Relaxed crystal structures

Ge2ON2 (C2/m), relaxed in r2SCAN:
{"group": "C2/m", "cell": {"a": 12.22, "b": 3.021, "c": 5.721, "beta": 103.93}, "sites": [["Ge", "4i", 0.0846, 0, 0.7915], ["Ge", "4i", 0.3429, 0, 0.664], ["O", "4i", 0.164, 0, 0.1052], ["N", "4i", 0.4984, 0, 0.2486], ["N", "4i", 0.8241, 0, 0.4278]]}

Ge2ON2 (Pnma), relaxed in r2SCAN:
{"group": "Pnma", "cell": {"a": 9.063, "b": 3.099, "c": 9.506}, "sites": [["Ge", "4c", 0.9495, 0.25, 0.8512], ["Ge", "4c", 0.6738, 0.75, 0.02], ["O", "4c", 0.8286, 0.25, 0.7125], ["N", "4c", 0.8294, 0.25, 0.0176], ["N", "4c", 0.9395, 0.25, 0.1338]]}

Ge2ON2 (Pmma), relaxed in r2SCAN:
{"group": "Pmma", "cell": {"a": 9.636, "b": 3.045, "c": 4.838}, "sites": [["Ge", "4i", 0.082, 0, 0.1979], ["O", "2e", 0.25, 0, 0.0551], ["N", "4j", 0.0679, 0.5, 0.4259]]}

Ge2ON2 (P-1), relaxed in r2SCAN:
{"group": "P-1", "cell": {"a": 5.795, "b": 5.834, "c": 6.339, "alpha": 77.26, "beta": 77, "gamma": 90.13}, "sites": [["Ge", "1a", 0, 0, 0], ["Ge", "1c", 0, 0.5, 0], ["Ge", "2i", 0.1604, 0.1753, 0.3457], ["Ge", "2i", 0.6668, 0.1717, 0.3314], ["Ge", "2i", 0.4602, 0.7133, 0.1676], ["N", "2i", 0.2365, 0.7491, 0.9937], ["N", "2i", 0.7688, 0.7496, 0.9898], ["N", "2i", 0.9163, 0.9539, 0.3321], ["N", "2i", 0.4149, 0.9311, 0.3466], ["O", "2i", 0.9204, 0.4021, 0.3148], ["O", "2i", 0.4181, 0.4064, 0.3277]]}

Ge2ON2 (C2/m), relaxed in r2SCANh:
{"group": "C2/m", "cell": {"a": 12.179, "b": 3.011, "c": 5.701, "beta": 103.94}, "sites": [["Ge", "4i", 0.0847, 0, 0.7915], ["Ge", "4i", 0.3429, 0, 0.6638], ["O", "4i", 0.1637, 0, 0.1053], ["N", "4i", 0.4985, 0, 0.2487], ["N", "4i", 0.824, 0, 0.4276]]}

Ge2ON2 (Cc), relaxed in r2SCAN:
{"group": "Cc", "cell": {"a": 9.87, "b": 5.506, "c": 4.976, "beta": 92.72}, "sites": [["Ge", "4a", 0.166, 0.1583, 0], ["Ge", "4a", 0.8523, 0.1833, 0.0224], ["N", "4a", 0.0151, 0.2641, 0.1267], ["N", "4a", 0.2217, 0.1287, 0.6583], ["O", "4a", 0.7988, 0.1221, 0.6637]]}

Ge2ON2 (Pnnm), relaxed in r2SCAN:
{"group": "Pnnm", "cell": {"a": 4.9, "b": 9.361, "c": 3.068}, "sites": [["Ge", "4g", 0.8952, 0.177, 0], ["N", "4g", 0.2037, 0.2895, 0], ["O", "2a", 0, 0, 0]]}

Ge2ON2 (C2/c), relaxed in r2SCAN:
{"group": "C2/c", "cell": {"a": 9.306, "b": 5.485, "c": 5.761, "beta": 91.21}, "sites": [["Ge", "8f", 0.1658, 0.1589, 0.3271], ["N", "8f", 0.3008, 0.4059, 0.3616], ["O", "4e", 0, 0.2926, 0.25]]}
